Relaxed crystal structures

Ca6As2S3 (C2/m), relaxed in r2SCAN+rVV10:
{"group": "C2/m", "cell": {"a": 7.125, "b": 12.239, "c": 7.225, "beta": 108.85}, "sites": [["As", "4g", 0, 0.1685, 0], ["S", "2c", 0, 0, 0.5], ["S", "4h", 0, 0.6556, 0.5], ["Ca", "4i", 0.2263, 0, 0.2623], ["Ca", "8j", 0.2716, 0.3179, 0.2654]]}

Ca3As2 (Fddd), no spin, relaxed in r2SCAN+rVV10:
{"group": "Fddd", "origin": 1, "cell": {"a": 12.139, "b": 8.818, "c": 25.378}, "sites": [["As", "16g", 0, 0, 0.0894], ["As", "16g", 0, 0, 0.2622], ["Ca", "16f", 0, 0.2051, 0], ["Ca", "32h", 0.2309, 0.0306, 0.0747]]}

Ca2ScAsS2 (I4/mmm), relaxed in r2SCAN+rVV10:
{"group": "I4/mmm", "cell": {"a": 3.94, "c": 16.9}, "sites": [["Sc", "2a", 0, 0, 0], ["As", "2b", 0, 0, 0.5], ["S", "4e", 0, 0, 0.1625], ["Ca", "4e", 0, 0, 0.3314]]}

Ca4Be2As2S3 (P-3m1), relaxed in r2SCAN+rVV10:
{"group": "P-3m1", "cell": {"a": 3.942, "c": 16.634}, "sites": [["S", "1a", 0, 0, 0], ["Ca", "2d", "1/3", "2/3", 0.0996], ["S", "2d", "2/3", "1/3", 0.1992], ["Ca", "2c", 0, 0, 0.2984], ["As", "2d", "1/3", "2/3", 0.411], ["Be", "2d", "1/3", "2/3", 0.55]]}

Li2Ca5As2S3 (R-3m), relaxed in r2SCAN+rVV10:
{"group": "R-3m", "cell": {"a": 4.184, "c": 51.452}, "sites": [["S", "3a", 0, 0, 0], ["Ca", "6c", 0, 0, 0.303], ["Li", "6c", 0, 0, 0.0676], ["As", "6c", 0, 0, 0.4012], ["Ca", "6c", 0, 0, 0.2279], ["S", "6c", 0, 0, 0.1358], ["Ca", "3b", 0, 0, 0.5]]}

Ca2ScAsS2 (I4/mmm), relaxed in r2SCAN+rVV10:
{"group": "I4/mmm", "cell": {"a": 3.952, "c": 84.153}, "sites": [["Sc", "2a", 0, 0, 0], ["As", "4e", 0, 0, 0.0323], ["Sc", "4e", 0, 0, 0.0646], ["S", "4e", 0, 0, 0.0973], ["Ca", "4e", 0, 0, 0.1315], ["S", "4e", 0, 0, 0.1654], ["Ca", "4e", 0, 0, 0.1993], ["S", "4e", 0, 0, 0.2331], ["Ca", "4e", 0, 0, 0.2669], ["S", "4e", 0, 0, 0.3007], ["Ca", "4e", 0, 0, 0.3345], ["S", "4e", 0, 0, 0.3683], ["Ca", "4e", 0, 0, 0.402], ["As", "4e", 0, 0, 0.4359], ["Sc", "4e", 0, 0, 0.4679], ["As", "2b", 0, 0, 0.5]]}

Ca2ScAsS2 (P3m1), relaxed in r2SCAN+rVV10:
{"group": "P3m1", "cell": {"a": 3.951, "c": 48.621}, "sites": [["Sc", "1a", 0, 0, 0], ["As", "1b", "1/3", "2/3", 0.0299], ["Sc", "1c", "2/3", "1/3", 0.0627], ["As", "1a", 0, 0, 0.0936], ["Sc", "1b", "1/3", "2/3", 0.1259], ["As", "1c", "2/3", "1/3", 0.1571], ["Sc", "1a", 0, 0, 0.1895], ["As", "1b", "1/3", "2/3", 0.2204], ["Sc", "1c", "2/3", "1/3", 0.2538], ["As", "1a", 0, 0, 0.2835], ["Ca", "1b", "1/3", "2/3", 0.3218], ["S", "1c", "2/3", "1/3", 0.3562], ["Ca", "1a", 0, 0, 0.3897], ["S", "1b", "1/3", "2/3", 0.4243], ["Ca", "1c", "2/3", "1/3", 0.4578], ["S", "1a", 0, 0, 0.4924], ["Ca", "1b", "1/3", "2/3", 0.5259], ["S", "1c", "2/3", "1/3", 0.5605], ["Ca", "1a", 0, 0, 0.594], ["S", "1b", "1/3", "2/3", 0.6286], ["Ca", "1c", "2/3", "1/3", 0.6621], ["S", "1a", 0, 0, 0.6967], ["Ca", "1b", "1/3", "2/3", 0.7301], ["S", "1c", "2/3", "1/3", 0.7647], ["Ca", "1a", 0, 0, 0.7981], ["S", "1b", "1/3", "2/3", 0.8327], ["Ca", "1c", "2/3", "1/3", 0.8661], ["S", "1a", 0, 0, 0.9007], ["Ca", "1b", "1/3", "2/3", 0.934], ["S", "1c", "2/3", "1/3", 0.9686]]}

Ca2ScAsS2 (I4/mmm), relaxed in r2SCAN+rVV10:
{"group": "I4/mmm", "cell": {"a": 3.95, "c": 117.737}, "sites": [["Sc", "2a", 0, 0, 0], ["As", "4e", 0, 0, 0.0229], ["Sc", "4e", 0, 0, 0.0458], ["As", "4e", 0, 0, 0.0687], ["Ca", "4e", 0, 0, 0.0929], ["S", "4e", 0, 0, 0.1169], ["Ca", "4e", 0, 0, 0.141], ["S", "4e", 0, 0, 0.1652], ["Ca", "4e", 0, 0, 0.1894], ["S", "4e", 0, 0, 0.2136], ["Ca", "4e", 0, 0, 0.2379], ["S", "4e", 0, 0, 0.2621], ["Ca", "4e", 0, 0, 0.2864], ["S", "4e", 0, 0, 0.3106], ["Ca", "4e", 0, 0, 0.3348], ["S", "4e", 0, 0, 0.3591], ["Ca", "4e", 0, 0, 0.3833], ["S", "4e", 0, 0, 0.4076], ["Sc", "4e", 0, 0, 0.4309], ["As", "4e", 0, 0, 0.454], ["Sc", "4e", 0, 0, 0.477], ["As", "2b", 0, 0, 0.5]]}
